Relaxed structures: V2IrC

One point defect at a time was put into V2IrC: Ir vacancy; V-on-Ir antisite; O interstitial. The perfect cell has 32 atoms. Its lattice was held, and the atoms relaxed.

V2IrC (P63/mmc), relaxed in PBEsol:
{"group": "P6_3/mmc", "cell": {"a": 2.821, "c": 12.997}, "sites": [["C", "2a", 0, 0, 0], ["Ir", "2d", "1/3", "2/3", 0.75], ["V", "4f", "1/3", "2/3", 0.0871]]}

A neutral Ir vacancy in V2IrC (P63/mmc), 32-atom cell, relaxed in r2SCAN:
{"group": "P-6m2", "cell": {"a": 5.68, "c": 13.035}, "sites": [["C", "2h", "1/3", "2/3", 0.2454], ["C", "6n", 0.3322, 0.1661, 0.2473], ["Ir", "1f", "2/3", "1/3", 0.5], ["Ir", "3j", 0.0051, 0.5025, 0], ["Ir", "3k", 0.1675, 0.3349, 0.5], ["V", "2g", 0, 0, 0.3365], ["V", "2i", "2/3", "1/3", 0.1581], ["V", "6n", 0.1659, 0.3317, 0.1588], ["V", "6n", 0.5003, 0.0006, 0.3352]]}

A neutral Ir vacancy in V2IrC (P63/mmc), 32-atom cell, relaxed in PBEsol:
{"group": "P-6m2", "cell": {"a": 5.642, "c": 12.997}, "sites": [["C", "2g", 0, 0, 0.2457], ["C", "6n", 0.5006, 0.0013, 0.2472], ["Ir", "1d", "1/3", "2/3", 0.5], ["Ir", "3j", 0.1643, 0.3286, 0], ["Ir", "3k", 0.3322, 0.1661, 0.5], ["V", "2h", "1/3", "2/3", 0.1588], ["V", "2i", "2/3", "1/3", 0.3361], ["V", "6n", 0.1669, 0.3338, 0.3351], ["V", "6n", 0.334, 0.167, 0.159]]}

A neutral V-on-Ir antisite in V2IrC (P63/mmc), 32-atom cell, relaxed in r2SCAN:
{"group": "P-6m2", "cell": {"a": 5.68, "c": 13.035}, "sites": [["C", "2h", "1/3", "2/3", 0.2494], ["C", "6n", 0.3327, 0.1664, 0.2504], ["Ir", "1f", "2/3", "1/3", 0.5], ["Ir", "3j", 0.5017, 0.0035, 0], ["Ir", "3k", 0.1668, 0.3337, 0.5], ["V", "1a", 0, 0, 0], ["V", "2g", 0, 0, 0.338], ["V", "2i", "2/3", "1/3", 0.1618], ["V", "6n", 0.1664, 0.3328, 0.1634], ["V", "6n", 0.5001, 0.0002, 0.3378]]}

A neutral V-on-Ir antisite in V2IrC (P63/mmc), 32-atom cell, relaxed in PBEsol:
{"group": "P-6m2", "cell": {"a": 5.642, "c": 12.997}, "sites": [["C", "2h", "1/3", "2/3", 0.2495], ["C", "6n", 0.3327, 0.1664, 0.2503], ["Ir", "1f", "2/3", "1/3", 0.5], ["Ir", "3j", 0.5015, 0.003, 0], ["Ir", "3k", 0.1668, 0.3335, 0.5], ["V", "1a", 0, 0, 0], ["V", "2g", 0, 0, 0.3376], ["V", "2i", "2/3", "1/3", 0.1622], ["V", "6n", 0.1667, 0.3334, 0.1635], ["V", "6n", 0.5001, 0.0002, 0.3376]]}

A neutral O interstitial in V2IrC (P63/mmc), 32-atom cell, relaxed in r2SCAN:
{"group": "P3m1", "cell": {"a": 5.68, "c": 13.035}, "sites": [["C", "1c", "2/3", "1/3", 0.0172], ["C", "1c", "2/3", "1/3", 0.4975], ["C", "3d", 0.1656, 0.3312, 0.4969], ["C", "3d", 0.1672, 0.3343, 0.0017], ["Ir", "1a", 0, 0, 0.747], ["Ir", "1b", "1/3", "2/3", 0.2512], ["Ir", "3d", 0.0214, 0.5107, 0.7387], ["Ir", "3d", 0.3331, 0.1666, 0.25], ["O", "1c", "2/3", "1/3", 0.8438], ["V", "1a", 0, 0, 0.09], ["V", "1a", 0, 0, 0.4112], ["V", "1b", "1/3", "2/3", 0.5846], ["V", "1b", "1/3", "2/3", 0.9147], ["V", "3d", 0, 0.5, 0.4119], ["V", "3d", 0.0051, 0.5025, 0.091], ["V", "3d", 0.3324, 0.1662, 0.5838], ["V", "3d", 0.3336, 0.1668, 0.9174]]}

A neutral O interstitial in V2IrC (P63/mmc), 32-atom cell, relaxed in PBEsol:
{"group": "P3m1", "cell": {"a": 5.642, "c": 12.997}, "sites": [["C", "1c", "2/3", "1/3", 0.0157], ["C", "1c", "2/3", "1/3", 0.4975], ["C", "3d", 0.1657, 0.3314, 0.4969], ["C", "3d", 0.1673, 0.3347, 0.002], ["Ir", "1a", 0, 0, 0.7471], ["Ir", "1b", "1/3", "2/3", 0.2511], ["Ir", "3d", 0.0205, 0.5103, 0.7393], ["Ir", "3d", 0.3331, 0.1666, 0.25], ["O", "1c", "2/3", "1/3", 0.843], ["V", "1a", 0, 0, 0.0898], ["V", "1a", 0, 0, 0.4113], ["V", "1b", "1/3", "2/3", 0.5841], ["V", "1b", "1/3", "2/3", 0.9149], ["V", "3d", 0.005, 0.5025, 0.0908], ["V", "3d", 0.3323, 0.1662, 0.5837], ["V", "3d", 0.3334, 0.1667, 0.9176], ["V", "3d", 0.5, 0.0001, 0.4119]]}
